Relaxed point defects in Cu2BaSnS4 (I222)

Each is one defect in a periodic cell, named by the atoms that it adds and removes. Nearby atoms may have rearranged, and its site needn't be the most stable one. Unless it was free, the lattice is the bulk crystal's, which may come from another functional.

One Ba vacancy (Ba5Cu12S24Sn6, charge -2), relaxed in r2SCAN:
47
Lattice="9.561 3.7344 4.0968 9.561 -3.7344 -4.0968 -3.187 11.2032 -4.0968" pbc="T T T"
Cu 6.738 7.969 -5.765
S 11.107 8.749 -5.475
S 4.654 8.773 -5.54
S 8.029 6.152 -5.412
Ba 6.331 3.731 -4.161
Sn 3.201 7.523 -4.078
Sn 9.574 7.488 -4.123
Ba 6.32 11.179 -4.106
Sn 9.562 -0.057 -4.045
Cu 12.801 7.412 -2.949
S 8.086 1.333 -2.704
S 4.628 6.11 -2.71
S 11.036 6.185 -2.68
Cu 6.555 7.14 -2.696
S 8.059 8.736 -2.703
S 14.465 8.788 -2.733
S 10.979 -1.473 -2.632
Cu 13.092 -0.849 -2.587
S 1.786 8.873 -2.601
Cu 6.043 0.506 -2.476
Cu -0.368 8.326 -2.523
Cu 2.866 10.652 -1.605
Cu 9.947 12.078 -1.569
S 4.961 2.303 -1.515
Cu 2.828 2.902 -1.494
S 14.21 5.003 -1.456
S 7.803 12.687 -1.524
S 11.235 2.485 -1.4
S 7.779 5.14 -1.416
S 4.95 9.883 -1.405
S 11.131 10.162 -1.377
S 1.608 4.796 -1.347
Cu 9.544 3.856 -1.215
Cu 15.922 3.726 -1.083
Sn 6.352 3.693 -0.062
Sn 6.412 11.301 -0.095
Ba 15.972 -0.002 -0.018
Sn 12.723 3.761 0.023
Ba 3.202 7.331 -0.017
Ba 9.561 7.631 0.014
S 14.274 2.443 1.319
S 11.208 5.081 1.35
S 7.829 2.425 1.378
S 4.748 4.769 1.378
S 7.966 10.167 1.367
Cu 9.861 3.281 1.553
S 8.088 6.198 2.655

One Cu vacancy (Ba6Cu11S24Sn6, charge -1), loosely relaxed in r2SCAN:
47
Lattice="9.561 3.7344 4.0968 9.561 -3.7344 -4.0968 -3.187 11.2032 -4.0968" pbc="T T T"
S 8.12 6.102 -5.592
S 4.595 8.931 -5.587
S 11.09 8.687 -5.526
Sn 9.54 7.41 -4.175
Sn 3.244 7.581 -4.155
Sn 9.586 0.006 -4.085
Ba 6.408 3.744 -4.149
Ba 6.388 11.176 -4.115
Ba 12.763 11.151 -4.084
Cu 12.754 7.372 -2.9
S 11.039 -1.303 -2.66
Cu 12.78 -0.025 -2.743
S 8.049 1.235 -2.689
S 11.004 6.122 -2.712
S 4.66 6.202 -2.745
Cu 6.405 7.469 -2.686
S 14.412 8.745 -2.671
S 8.129 8.763 -2.748
S 1.793 8.88 -2.674
Cu 6.64 -0.506 -2.541
Cu -0.328 8.162 -2.504
S 4.952 2.451 -1.47
S 11.294 2.457 -1.46
Cu 2.892 10.636 -1.549
S 1.473 5.044 -1.429
S 14.256 5.016 -1.444
S 7.82 5.069 -1.428
S 4.976 9.862 -1.428
S 11.245 10.024 -1.378
S 7.767 12.61 -1.424
Cu 3.181 3.7 -1.335
Cu 9.551 3.752 -1.328
Cu 9.562 11.403 -1.174
Cu 15.911 3.638 -1.119
Ba 3.191 0.079 -0.026
Sn 6.391 3.732 -0.009
Sn 12.755 3.761 -0.026
Ba 3.228 7.426 -0.023
Ba 9.561 7.546 -0.036
Sn 6.352 11.238 0.003
S 7.834 2.412 1.406
S 14.165 2.408 1.394
Cu 9.604 3.671 1.35
S 4.936 5.025 1.435
S 11.265 5.076 1.372
S 7.948 10.046 1.374
S 8.141 6.173 2.669

One Sn vacancy (Ba6Cu12S24Sn5, charge -4), loosely relaxed in r2SCAN:
47
Lattice="9.561 3.7344 4.0968 9.561 -3.7344 -4.0968 -3.187 11.2032 -4.0968" pbc="T T T"
Cu 6.938 8.018 -5.592
S 4.763 8.689 -5.56
S 11.212 8.617 -5.492
S 8.143 6.12 -5.429
Ba 6.46 3.635 -4.059
Sn 3.322 7.462 -4.097
Sn 9.632 7.457 -4.087
Cu 12.828 7.327 -2.886
Cu 6.529 7.499 -2.812
Cu 12.589 -0.106 -2.741
Cu 6.363 0.15 -2.726
S 4.793 6.199 -2.668
S 14.463 8.74 -2.733
S 8.231 8.829 -2.672
S 1.856 8.879 -2.741
S 10.935 -1.458 -2.647
S 14.305 1.215 -2.616
S 8.082 1.431 -2.629
S 11.044 6.128 -2.635
Cu 0.496 7.041 -2.627
Cu 9.033 3.185 -1.5
S 5.072 9.829 -1.466
Cu 3.022 10.611 -1.541
S 7.889 12.539 -1.467
S 11.187 2.482 -1.447
S 4.74 2.589 -1.433
S 14.19 4.988 -1.408
S 1.36 5.274 -1.423
S 11.338 9.94 -1.379
Cu 15.815 3.526 -1.344
Cu 3.079 3.994 -1.333
S 7.819 5.07 -1.338
Cu 9.598 11.219 -1.149
Ba 9.542 0.011 -0.238
Ba 3.099 0.116 0.041
Ba 16.027 0.088 -0.045
Sn 12.629 3.742 0.016
Sn 6.303 3.752 0.023
Ba 3.134 7.362 -0.005
Sn 6.436 11.241 -0.041
Ba 9.567 7.494 0.262
S 7.802 2.417 1.375
S 14.222 2.519 1.424
S 7.937 10.029 1.408
Cu 8.98 4.348 1.513
S 11.151 4.978 1.455
S 8.06 6.095 2.602

One interstitial S atom (Ba6Cu12S25Sn6, charge -2), loosely relaxed in r2SCAN:
49
Lattice="9.561 3.7344 4.0968 9.561 -3.7344 -4.0968 -3.187 11.2032 -4.0968" pbc="T T T"
S 4.679 8.776 -5.558
S 8.12 6.207 -5.482
S 11.112 8.617 -5.411
Cu 6.406 7.514 -5.277
Sn 9.638 0.059 -4.201
Ba 6.429 3.73 -4.13
Sn 3.172 7.532 -4.133
Ba 12.739 11.08 -4.115
Sn 9.594 7.441 -4.03
S 8.19 1.388 -2.832
S 11.004 -1.292 -2.731
Cu 12.769 -0.073 -2.712
S 4.746 6.306 -2.726
S 1.688 8.731 -2.651
S 14.461 8.696 -2.682
S 11.013 6.075 -2.601
Cu 0.277 6.969 -2.632
Cu 12.812 7.292 -2.607
S 8.16 8.871 -2.65
Cu 6.054 8.163 -2.486
Cu 6.381 0.15 -2.301
Cu 2.972 10.724 -2.144
Cu 3.554 4.568 -1.893
S 4.639 2.674 -1.749
S 1.45 5.211 -1.555
S 11.334 2.437 -1.477
Cu 9.51 3.609 -1.491
S 14.268 4.974 -1.451
S 4.96 9.833 -1.4
S 11.358 9.803 -1.374
Cu 9.307 10.616 -1.447
S 8.013 12.422 -1.416
S 7.728 4.809 -1.307
Cu 15.662 3.326 -0.696
Ba 3.292 0.102 -0.083
S 6.377 0.524 -0.064
Ba 9.477 0.187 -0.002
Sn 6.376 3.139 0.007
Sn 12.65 3.853 -0.034
Ba 9.439 7.346 -0.038
Ba 3.284 7.449 0.048
Sn 6.432 11.243 -0.032
S 14.313 2.487 1.133
S 5.026 4.788 1.329
S 11.245 5.15 1.445
S 7.824 9.841 1.372
S 8.132 2.586 1.72
Cu 9.207 4.464 1.836
S 8.046 6.226 2.685

One interstitial Ba atom (Ba7Cu12S24Sn6, charge +2), relaxed in r2SCAN:
49
Lattice="9.561 3.7344 4.0968 9.561 -3.7344 -4.0968 -3.187 11.2032 -4.0968" pbc="T T T"
S 10.999 8.704 -5.584
S 8.095 6.097 -5.478
S 4.665 8.742 -5.477
Cu 6.359 7.397 -5.304
Sn 9.554 0.064 -4.083
Ba 6.404 3.69 -4.086
Sn 3.202 7.341 -4.106
Sn 9.572 7.418 -4.097
Ba -0.532 11.193 -4.104
Cu 6.397 -0.012 -3.197
Cu 12.819 0.085 -2.784
Cu -0.048 7.406 -2.772
S 1.675 8.725 -2.775
S 11.078 -1.219 -2.703
S 14.523 1.435 -2.658
S 11.058 6.144 -2.676
Cu 6.429 7.358 -2.681
S 8.125 8.717 -2.652
S 14.479 8.786 -2.69
S 8.082 1.261 -2.578
S 4.657 6.098 -2.643
Cu 12.779 7.453 -2.513
Cu 15.9 3.739 -1.585
S 11.365 2.512 -1.469
S 7.859 5.091 -1.478
S 11.323 9.835 -1.485
S 4.881 9.974 -1.518
Cu 9.612 3.805 -1.357
S 1.41 5.117 -1.424
S 14.207 5.112 -1.43
S 7.845 12.445 -1.416
S 4.889 2.496 -1.339
Cu 3.128 3.783 -1.298
Cu 9.563 11.11 -1.29
Cu 3.14 11.176 -0.906
Ba 6.361 -0.007 -0.009
Ba 10.078 0.013 -0.024
Ba 15.909 0.007 -0.014
Sn 12.765 3.815 0.005
Sn 6.396 3.884 -0.003
Ba 3.195 7.513 -0.048
Ba 9.566 7.481 -0.001
Sn 6.342 11.169 -0.009
Cu 9.575 3.77 1.265
S 7.848 2.468 1.372
S 11.267 5.116 1.385
S 7.778 9.834 1.4
S 14.202 2.523 1.469
S 8.097 6.189 2.721

One interstitial Cu atom (Ba6Cu13S24Sn6, charge +1), loosely relaxed in r2SCAN:
49
Lattice="9.561 3.7344 4.0968 9.561 -3.7344 -4.0968 -3.187 11.2032 -4.0968" pbc="T T T"
S 4.69 8.741 -5.514
S 10.948 8.788 -5.531
S 8.116 6.109 -5.385
Cu 6.3 7.294 -5.313
Sn 9.467 0.069 -4.171
Ba 6.374 3.669 -4.139
Sn 3.192 7.488 -4.1
Ba 6.376 11.151 -4.104
Ba 12.749 3.836 -4.03
Sn 9.574 7.491 -4.031
Ba 0.022 10.817 -3.979
S 11.066 -1.32 -2.954
Cu 12.739 0.064 -2.88
Cu 6.398 0.003 -2.761
S 14.454 1.356 -2.691
S 4.681 6.156 -2.682
Cu 12.7 7.595 -2.669
S 14.497 8.819 -2.677
S 8.094 1.335 -2.641
S 11.03 6.192 -2.607
Cu 6.745 6.945 -2.586
Cu 0.214 6.951 -2.628
S 1.693 8.605 -2.586
S 8.068 8.736 -2.612
Cu 3.573 4.529 -1.715
S 4.758 2.518 -1.464
S 7.764 5.064 -1.453
S 1.398 5.153 -1.475
S 7.832 12.399 -1.454
S 11.26 2.465 -1.363
Cu 15.92 3.826 -1.368
S 14.142 5.077 -1.367
S 4.853 9.929 -1.449
S 11.332 9.856 -1.408
Cu 9.565 3.833 -1.299
Cu 9.426 10.906 -1.264
Cu 3.169 11.293 -1.295
Cu 2.542 2.473 -0.926
Ba 15.905 0.004 -0.004
Sn 6.308 3.734 -0.006
Ba 9.542 7.422 -0.007
Sn 6.334 11.172 -0.007
Sn 12.769 3.704 0.061
S 7.758 2.389 1.393
Cu 9.498 3.671 1.394
S 7.769 9.8 1.396
S 14.242 2.428 1.475
S 11.221 4.989 1.469
S 8.047 6.182 2.635

One interstitial Sn atom (Ba6Cu12S24Sn7, charge +2), loosely relaxed in r2SCAN:
49
Lattice="9.561 3.7344 4.0968 9.561 -3.7344 -4.0968 -3.187 11.2032 -4.0968" pbc="T T T"
Cu 6.107 6.942 -5.635
S 11.022 8.786 -5.582
S 8.143 6.059 -5.543
S 4.768 8.734 -5.511
Cu 12.477 7.228 -4.736
Sn 9.553 0.041 -4.187
Ba -0.208 11.109 -4.16
Ba 6.388 3.677 -4.097
Sn 9.5 7.434 -4.135
Sn 3.269 7.493 -4.099
Sn 3.299 11.496 -3.237
Cu 12.795 -0.109 -2.959
S 11.036 -1.365 -2.859
Cu 6.456 7.371 -2.877
S 11.279 6.384 -2.838
Cu -0.068 7.581 -2.81
S 14.411 1.314 -2.696
S 8.211 1.363 -2.651
S 4.681 6.147 -2.686
S 8.12 8.749 -2.674
S 1.734 8.78 -2.717
S 14.517 8.985 -2.697
Cu 6.368 0.197 -2.544
Cu 12.426 8.283 -2.4
S 7.756 12.531 -1.569
Cu 2.872 3.121 -1.502
S 1.556 4.945 -1.502
S 7.916 5.058 -1.498
S 14.208 5.12 -1.482
S 4.969 2.382 -1.384
S 4.785 10.024 -1.413
S 11.305 9.967 -1.436
Cu 9.519 11.246 -1.371
S 11.353 2.475 -1.346
Cu 9.475 3.553 -1.291
Cu 15.93 3.829 -1.314
Ba 9.906 -0.143 -0.207
Sn 6.35 3.91 -0.082
Ba 15.956 0.211 -0.027
Sn 12.843 3.824 0.011
Ba 3.154 7.379 -0.016
Ba 9.58 7.464 -0.029
Sn 6.323 11.297 -0.018
Cu 9.965 3.194 1.327
S 7.814 9.948 1.306
S 7.828 2.522 1.373
S 11.28 5.052 1.409
S 14.25 2.522 1.488
S 8.075 6.247 2.587

S in place of one Ba atom (Ba5Cu12S25Sn6, charge -4), loosely relaxed in r2SCAN:
48
Lattice="9.561 3.7344 4.0968 9.561 -3.7344 -4.0968 -3.187 11.2032 -4.0968" pbc="T T T"
S 7.919 6.174 -5.378
Cu 6.241 7.577 -5.391
S 4.447 8.796 -5.411
S 10.999 8.874 -5.336
Ba 6.357 3.674 -4.195
Sn 9.449 7.503 -4.085
Sn 9.679 -0.049 -3.987
Ba 6.152 11.115 -4.029
Ba 12.887 11.053 -3.992
Sn 2.926 7.532 -3.679
S 1.207 9.698 -3.37
Cu 12.778 7.299 -3.206
S 10.979 6.144 -2.786
Cu -0.59 8.393 -2.78
S 14.47 8.613 -2.812
S 8.073 1.242 -2.701
S 4.758 5.97 -2.685
Cu 6.183 7.611 -2.737
Cu 6.664 -0.462 -2.612
S 7.983 8.823 -2.643
Cu 13.09 -0.681 -2.492
S 10.976 -1.291 -2.406
Cu 2.586 10.741 -1.83
Cu 3.026 2.983 -1.551
S 5.139 2.352 -1.478
S 14.327 4.916 -1.536
S 4.516 9.702 -1.502
Cu 10.049 12.076 -1.458
S 11.317 2.403 -1.352
S 1.677 4.79 -1.355
S 7.969 5.083 -1.362
S 11.159 10.097 -1.387
Cu 15.989 3.559 -1.177
Cu 9.631 3.724 -1.075
S 8.146 13.366 -0.961
Sn 6.418 11.271 -0.398
S 3.104 -0.04 -0.131
Sn 6.479 3.722 -0.032
Sn 12.825 3.759 -0.029
Ba 3.31 7.203 -0.027
Ba 9.573 7.701 -0.009
S 14.305 2.282 1.158
S 11.367 5.238 1.206
S 7.937 10.137 1.316
S 8.031 2.492 1.446
S 4.918 4.807 1.461
Cu 10.049 3.4 1.621
S 8.252 6.136 2.705

S in place of one Cu atom (Ba6Cu11S25Sn6, charge +1), loosely relaxed in r2SCAN:
48
Lattice="9.561 3.7344 4.0968 9.561 -3.7344 -4.0968 -3.187 11.2032 -4.0968" pbc="T T T"
S 4.326 9.11 -5.576
S 11.23 8.661 -5.529
S 8.217 6.245 -5.408
S 6.476 7.257 -4.919
Ba 6.307 3.853 -4.15
Sn 9.558 0.053 -4.079
Sn 3.122 7.606 -4.119
Ba 12.8 11.168 -4.117
Ba 12.722 3.735 -4.036
Sn 9.735 7.611 -3.993
Cu 12.69 0.241 -2.752
Cu 12.875 7.226 -2.827
S 14.466 8.676 -2.844
S 11.085 -1.23 -2.722
Cu 6.481 -0.28 -2.668
S 8.027 1.319 -2.687
Cu 0.051 7.428 -2.723
Cu 6.227 7.824 -2.708
S 11.033 6.125 -2.624
S 4.524 6.27 -2.601
S 1.682 8.887 -2.63
S 8.252 8.899 -2.564
S 11.302 2.393 -1.484
S 4.859 2.594 -1.488
S 7.856 5.045 -1.468
S 5.06 9.663 -1.522
Cu 3.02 10.61 -1.502
S 7.844 12.494 -1.473
Cu 9.45 3.549 -1.396
Cu 3.287 4.112 -1.359
S 14.185 5.08 -1.403
S 1.384 5.174 -1.425
S 11.336 9.886 -1.378
Cu 9.458 11.003 -1.404
Cu 15.851 3.679 -1.221
Ba 9.591 -0.026 -0.09
Ba 3.219 0.114 -0.063
Sn 6.417 11.135 -0.087
Sn 6.398 3.765 -0.034
Sn 12.693 3.752 -0.031
Ba 9.572 7.418 0.05
Cu 9.61 3.546 1.307
S 7.802 2.363 1.352
S 14.12 2.401 1.358
S 11.218 4.998 1.413
S 4.979 5.111 1.415
S 7.846 9.899 1.419
S 8.097 6.197 2.717

S in place of one Sn atom (Ba6Cu12S25Sn5, charge +1, atomic moments summing to 0.8 μB), loosely relaxed in r2SCAN:
48
Lattice="9.561 3.7344 4.0968 9.561 -3.7344 -4.0968 -3.187 11.2032 -4.0968" pbc="T T T"
S 8.044 6.188 -5.519
S 4.588 8.795 -5.515
S 10.903 8.867 -5.504
Cu 6.248 7.403 -5.408
Cu 6.959 0.568 -4.701
S 10.009 0.139 -4.195
Ba 6.256 3.846 -4.122
Sn 3.124 7.483 -4.109
Sn 9.485 7.483 -4.073
Ba -0.14 10.993 -4.109
S 11.017 -1.241 -2.948
Cu -0.122 7.447 -2.785
Cu 12.611 7.659 -2.763
S 14.439 8.832 -2.757
Cu 13.086 -0.609 -2.664
S 7.774 1.442 -2.722
S 4.563 6.172 -2.666
S 10.998 6.201 -2.689
Cu 6.294 7.502 -2.725
S 8.022 8.831 -2.701
S 1.63 8.698 -2.645
Cu 5.881 0.492 -2.329
Cu 2.998 2.871 -1.798
S 11.266 2.462 -1.515
S 11.304 9.886 -1.496
S 4.811 9.961 -1.523
S 7.771 12.42 -1.496
Cu 9.599 3.855 -1.365
S 1.817 4.692 -1.405
S 14.469 4.839 -1.45
S 7.802 5.098 -1.427
Cu 9.441 11.018 -1.404
Cu 3.159 11.385 -1.353
S 4.958 2.177 -1.166
Ba 9.453 0.064 -0.169
Sn 12.862 3.641 -0.134
Ba 15.962 0.138 -0.012
Sn 6.453 3.747 0.034
Ba 3.252 7.479 -0.002
Ba 9.542 7.531 -0.03
Sn 6.292 11.166 -0.046
S 11.372 5.054 1.203
Cu 9.672 3.711 1.335
S 4.856 4.918 1.383
S 7.735 9.865 1.44
S 14.159 2.42 1.489
S 7.895 2.49 1.508
S 8.572 6.527 2.941

Ba in place of one Sn atom (Ba7Cu12S24Sn5, charge -2), loosely relaxed in r2SCAN:
48
Lattice="9.561 3.7344 4.0968 9.561 -3.7344 -4.0968 -3.187 11.2032 -4.0968" pbc="T T T"
S 4.732 8.761 -5.609
Cu 6.714 7.786 -5.506
S 11.229 8.651 -5.532
S 8.164 6.085 -5.448
Sn 3.285 7.475 -4.166
Ba 9.512 -0.167 -4.108
Ba 12.685 3.754 -4.132
Sn 9.62 7.493 -4.145
Ba 0.006 11.205 -4.065
Ba 6.39 3.68 -4.046
Ba 6.377 11.202 -4.037
Cu 12.728 -0.205 -2.751
Cu 6.573 7.33 -2.782
Cu 12.786 7.424 -2.775
S 1.861 8.87 -2.793
Cu 6.216 0.211 -2.651
S 14.263 1.289 -2.68
S 4.729 6.186 -2.72
S 11.034 6.157 -2.684
Cu 0.392 7.182 -2.719
S 8.192 8.779 -2.672
S 14.484 8.76 -2.663
S 7.91 1.508 -2.299
S 11.223 -1.636 -2.202
S 1.519 5.357 -1.749
S 11.34 9.959 -1.501
S 11.167 2.463 -1.432
S 4.756 2.57 -1.354
Cu 15.678 3.492 -1.434
Cu 3.261 4.143 -1.421
S 14.137 5.026 -1.379
S 7.771 5.099 -1.444
S 5.106 9.788 -1.356
S 7.848 12.525 -1.389
Cu 9.116 3.323 -1.318
Cu 3.28 10.947 -1.334
Cu 9.585 11.219 -1.242
Ba 15.932 0.021 -0.081
Ba 9.603 7.499 -0.067
Sn 6.323 3.826 0.033
Sn 12.602 3.75 0.015
Sn 6.453 11.206 0.077
S 7.786 2.433 1.389
S 14.168 2.481 1.39
Cu 9.158 4.187 1.418
S 11.177 5.056 1.467
S 7.961 9.948 1.471
S 7.8 5.979 2.118

Cu in place of one S atom (Ba6Cu13S23Sn6, charge +1), loosely relaxed in r2SCAN:
48
Lattice="9.561 3.7344 4.0968 9.561 -3.7344 -4.0968 -3.187 11.2032 -4.0968" pbc="T T T"
S 7.996 6.935 -5.823
S 11.195 8.768 -5.614
S 4.498 9.058 -5.511
Cu 6.1 7.598 -4.964
Ba 6.432 3.655 -4.083
Sn 3.159 7.542 -4.137
Sn 9.631 7.682 -4.144
Sn 9.787 -0.242 -3.885
Cu 12.307 -0.238 -3.222
S 5.013 6.46 -3.007
S 8.179 1.206 -2.771
S 10.993 6.232 -2.768
Cu 0.106 7.324 -2.767
Cu 6.621 -0.349 -2.725
S 14.104 1.007 -2.651
Cu 12.582 7.75 -2.661
S 8.232 9.063 -2.702
S 1.74 8.709 -2.562
S 14.512 8.782 -2.615
Cu 6.17 8.29 -2.458
Cu 10.769 -2.14 -2.416
Cu 2.912 3.038 -1.693
S 5.012 2.354 -1.527
S 11.17 2.551 -1.475
S 14.306 4.938 -1.494
S 11.399 9.839 -1.452
Cu 9.37 10.756 -1.54
Cu 16.034 3.616 -1.251
S 1.642 4.829 -1.326
S 7.708 5.143 -1.343
S 5.028 9.882 -1.336
S 7.959 12.477 -1.34
Cu 3.182 11.03 -1.198
Cu 9.424 3.819 -1.147
Ba 3.576 -0.162 -0.178
Ba 15.986 -0.036 -0.055
Sn 12.788 3.688 -0.087
Sn 6.227 3.759 0.012
Ba 3.257 7.372 -0.005
Ba 9.602 7.477 0.023
Ba 9.498 0.282 0.079
Sn 6.464 11.253 0.092
S 14.258 2.323 1.265
S 7.852 2.599 1.398
S 11.359 5.038 1.383
Cu 9.243 4.346 1.521
S 7.884 9.869 1.493
S 8.251 6.073 2.72

Cu in place of one Ba atom (Ba5Cu13S24Sn6, charge -1), relaxed in r2SCAN:
48
Lattice="9.561 3.7344 4.0968 9.561 -3.7344 -4.0968 -3.187 11.2032 -4.0968" pbc="T T T"
Cu 6.699 8.077 -5.84
S 8.011 6.266 -5.617
S 11.058 8.878 -5.612
S 4.633 8.869 -5.539
Sn 9.61 7.506 -4.282
Sn 9.46 0.039 -4.108
Ba 6.345 3.836 -4.145
Sn 3.191 7.532 -4.134
Cu -0.416 9.199 -3.344
Cu 12.772 7.508 -2.968
Cu 6.402 7.543 -2.924
S 10.94 -1.392 -2.793
S 11.035 6.226 -2.804
S 8.143 8.808 -2.82
Cu 13.034 -0.734 -2.706
S 8.064 1.408 -2.67
S 4.676 6.252 -2.707
S 14.456 8.843 -2.735
S 1.653 8.673 -2.584
Cu 0.319 6.862 -2.453
Cu 6.005 0.617 -2.421
Cu 3.594 11.867 -1.661
Cu 10.036 12.088 -1.575
S 4.904 2.402 -1.493
S 11.314 2.462 -1.37
Cu 2.74 2.969 -1.415
S 1.498 4.959 -1.422
S 7.847 5.04 -1.431
S 14.126 5.13 -1.383
S 4.898 10.051 -1.447
S 11.15 10.12 -1.432
Cu 9.471 3.6 -1.276
Cu 15.857 3.843 -1.188
S 7.909 12.768 -1.227
Ba 9.591 0.01 -0.051
Sn 6.336 3.742 -0.054
Ba 9.542 7.485 -0.114
Ba 15.921 0.109 -0.011
Ba 3.239 7.45 0.015
Sn 6.416 11.262 -0.006
Sn 12.694 3.826 0.078
S 7.856 2.428 1.409
S 14.274 2.521 1.361
S 4.753 4.861 1.364
S 11.161 5.1 1.434
S 7.815 9.856 1.399
Cu 9.881 3.275 1.733
S 8.002 6.264 2.613

Cu in place of one Sn atom (Ba6Cu13S24Sn5, charge -3), loosely relaxed in r2SCAN:
48
Lattice="9.561 3.7344 4.0968 9.561 -3.7344 -4.0968 -3.187 11.2032 -4.0968" pbc="T T T"
Cu 6.863 8.103 -5.73
S 4.692 8.766 -5.561
S 8.062 6.207 -5.463
S 11.079 8.715 -5.514
Cu 9.537 0.021 -4.086
Ba 6.412 3.659 -4.091
Sn 3.286 7.478 -4.098
Sn 9.592 7.451 -4.082
S 10.897 -1.366 -2.793
Cu 12.631 -0.074 -2.766
Cu 6.405 0.065 -2.762
S 8.145 1.358 -2.788
Cu 12.829 7.331 -2.774
Cu 6.466 7.528 -2.816
S 4.761 6.195 -2.685
S 14.48 8.734 -2.711
S 1.751 8.751 -2.712
S 8.184 8.83 -2.679
S 14.367 1.247 -2.649
S 11.024 6.135 -2.643
Cu 0.422 6.939 -2.567
Cu 9.089 3.134 -1.677
S 11.226 2.447 -1.475
S 5.011 9.895 -1.476
S 7.901 12.502 -1.454
S 4.822 2.536 -1.433
S 7.876 4.998 -1.38
S 14.17 4.985 -1.436
S 11.351 9.895 -1.382
Cu 3.187 11.059 -1.35
Cu 15.817 3.537 -1.329
Cu 3.104 3.889 -1.327
S 1.334 5.137 -1.333
Cu 9.608 11.179 -1.137
Ba 9.556 0.031 -0.211
Ba 3.131 0.059 0.016
Ba 15.967 0.057 -0.016
Sn 6.348 3.745 0.017
Sn 12.628 3.736 0.002
Ba 3.137 7.395 -0.038
Sn 6.448 11.216 -0.025
Ba 9.566 7.45 0.208
S 7.855 2.473 1.422
S 14.207 2.507 1.418
S 7.887 9.93 1.427
S 11.185 4.995 1.462
Cu 9.025 4.387 1.705
S 8.127 6.16 2.763

Cu in place of one Sn atom (Ba6Cu13S24Sn5, charge -2, atomic moments summing to 0.9 μB), loosely relaxed in r2SCAN:
48
Lattice="9.561 3.7344 4.0968 9.561 -3.7344 -4.0968 -3.187 11.2032 -4.0968" pbc="T T T"
Cu 6.797 8.204 -5.757
S 7.997 6.302 -5.515
S 11.092 8.735 -5.534
S 4.637 8.84 -5.538
Cu 9.57 0.034 -4.124
Ba 6.393 3.655 -4.105
Sn 3.28 7.466 -4.094
Sn 9.583 7.469 -4.123
Cu 6.378 -0.029 -2.754
S 8.134 1.234 -2.793
Cu 12.805 7.323 -2.754
Cu 6.449 7.551 -2.834
S 10.926 -1.251 -2.734
Cu 12.587 0.147 -2.727
S 14.446 1.315 -2.675
S 10.998 6.124 -2.693
S 4.773 6.187 -2.694
S 1.719 8.698 -2.697
S 14.461 8.725 -2.676
S 8.18 8.833 -2.688
Cu 0.396 6.896 -2.578
Cu 9.124 2.997 -1.781
S 11.271 2.368 -1.494
S 4.901 2.48 -1.404
Cu 15.749 3.505 -1.357
S 7.958 4.878 -1.43
S 14.128 4.989 -1.431
S 1.389 5.056 -1.4
S 5.007 9.892 -1.437
S 11.349 9.892 -1.392
S 7.893 12.504 -1.4
Cu 3.144 3.788 -1.342
Cu 3.21 11.097 -1.315
Cu 9.613 11.185 -1.143
Ba 9.549 0.042 -0.061
Ba 3.152 7.406 -0.06
Ba 3.138 0.078 0.019
Ba 15.947 0.052 0.009
Sn 6.395 3.738 0.027
Sn 12.61 3.723 -0.004
Sn 6.444 11.212 0.023
Ba 9.554 7.444 0.097
S 14.146 2.466 1.419
S 11.214 5.04 1.449
S 7.907 2.543 1.497
S 7.866 9.884 1.455
Cu 9.075 4.453 1.784
S 8.118 6.233 2.746

Sn in place of one Cu atom (Ba6Cu11S24Sn7, charge +1), relaxed in r2SCAN:
48
Lattice="9.561 3.7344 4.0968 9.561 -3.7344 -4.0968 -3.187 11.2032 -4.0968" pbc="T T T"
Sn 6.404 7.583 -6.996
S 8.096 6.199 -5.598
S 10.938 8.832 -5.587
S 4.581 8.878 -5.592
Sn 3.243 7.402 -4.157
Sn 9.55 0.104 -4.078
Ba 6.356 3.67 -4.089
Sn 9.472 7.536 -4.121
S 10.987 6.255 -2.766
Cu 0.021 7.505 -2.8
S 1.802 8.739 -2.752
Cu 13.087 -0.537 -2.672
S 14.392 1.272 -2.707
S 4.675 6.123 -2.725
Cu 12.444 7.892 -2.656
S 8.033 8.803 -2.679
S 10.999 -1.276 -2.616
Cu 6.585 -0.455 -2.646
S 8.014 1.244 -2.619
Cu 6.463 7.317 -2.619
S 14.44 8.79 -2.634
S 11.245 2.498 -1.454
S 11.312 9.849 -1.49
S 4.972 2.424 -1.393
S 1.512 5.02 -1.4
S 14.219 5.03 -1.448
S 7.806 5.115 -1.439
S 4.863 9.97 -1.406
S 7.831 12.506 -1.377
Cu 3.11 3.536 -1.255
Cu 9.51 3.782 -1.278
Cu 9.53 11.13 -1.344
Cu 15.858 3.605 -1.217
Cu 3.165 11.33 -1.244
Ba 3.421 -0.095 -0.125
Ba 15.778 0.016 -0.113
Ba 9.554 0.093 0.048
Sn 6.392 3.795 0.007
Sn 12.723 3.774 -0.038
Ba 3.191 7.488 -0.011
Ba 9.551 7.466 0.016
Sn 6.355 11.189 0.026
S 14.158 2.35 1.325
S 7.859 9.929 1.443
S 7.836 2.497 1.457
Cu 9.58 3.796 1.504
S 11.333 5.084 1.467
S 8.128 6.178 2.723
